Relaxed surfaces of NaAlSi (P4/nmm)

Miller indices refer to the conventional cell with roughly a = 4.1 Å, c = 7.3 Å. A slab's termination, or an adsorbate's site, needn't be the most stable one. Unless it was free, the lattice is the bulk crystal's, which may come from another functional.

A (001) slab with O added as an adsorbate (4 Al, 4 Na, 1 O and 4 Si atoms), relaxed in RPBE with the first 8 atoms held:
13
Lattice="4.1728 4.1728 0 -4.1728 4.1728 0 0 0 20.2319" pbc="T T F"
Na -1.043 3.13 6.232
Na 3.13 3.13 6.232
Si 1.043 1.043 7.303
Si 1.043 5.216 7.303
Al -1.043 1.043 8.866
Al -3.13 3.13 8.866
Al 1.043 3.13 8.866
Al -1.043 5.216 8.866
Si -1.043 7.268 10.359
Si -1.043 3.099 10.458
Na -3.338 4.982 11.757
Na 1.252 4.982 11.757
O 3.13 3.409 11.976

A (001) slab with O added as an adsorbate (4 Al, 4 Na, 1 O and 4 Si atoms), relaxed in RPBE with the first 8 atoms held:
13
Lattice="4.1728 4.1728 0 -4.1728 4.1728 0 0 0 20.2319" pbc="T T F"
Na -1.043 3.13 6.232
Na 3.13 3.13 6.232
Si 1.043 1.043 7.303
Si 1.043 5.216 7.303
Al -1.043 1.043 8.866
Al -3.13 3.13 8.866
Al 1.043 3.13 8.866
Al -1.043 5.216 8.866
Si 3.15 3.15 10.361
Si -1.027 3.146 10.458
Na 1.045 5.218 11.71
Na 1.26 1.26 11.776
O 2.989 2.989 11.988

A (001) slab with O added as an adsorbate (4 Al, 4 Na, 1 O and 4 Si atoms), relaxed in RPBE with the first 8 atoms held:
13
Lattice="4.1728 4.1728 0 -4.1728 4.1728 0 0 0 20.2319" pbc="T T F"
Na -1.043 3.13 6.232
Na 3.13 3.13 6.232
Si 1.043 1.043 7.303
Si 1.043 5.216 7.303
Al -1.043 1.043 8.866
Al -3.13 3.13 8.866
Al 1.043 3.13 8.866
Al -1.043 5.216 8.866
Si 3.13 3.13 10.363
Si -1.043 3.13 10.458
Na 1.043 1.043 11.73
Na 1.043 5.216 11.73
O 3.13 3.13 12.001

A (001) slab (4 Al, 4 Na and 4 Si atoms), relaxed in RPBE with the first 8 atoms held:
12
Lattice="4.1728 4.1728 0 -4.1728 4.1728 0 0 0 20.2319" pbc="T T F"
Na -1.043 3.13 6.232
Na 3.13 3.13 6.232
Si 1.043 1.043 7.303
Si 1.043 5.216 7.303
Al -1.043 1.043 8.866
Al -3.13 3.13 8.866
Al 1.043 3.13 8.866
Al -1.043 5.216 8.866
Si -1.043 3.125 10.429
Si 3.13 3.129 10.429
Na -3.129 5.214 11.498
Na 1.043 5.214 11.498
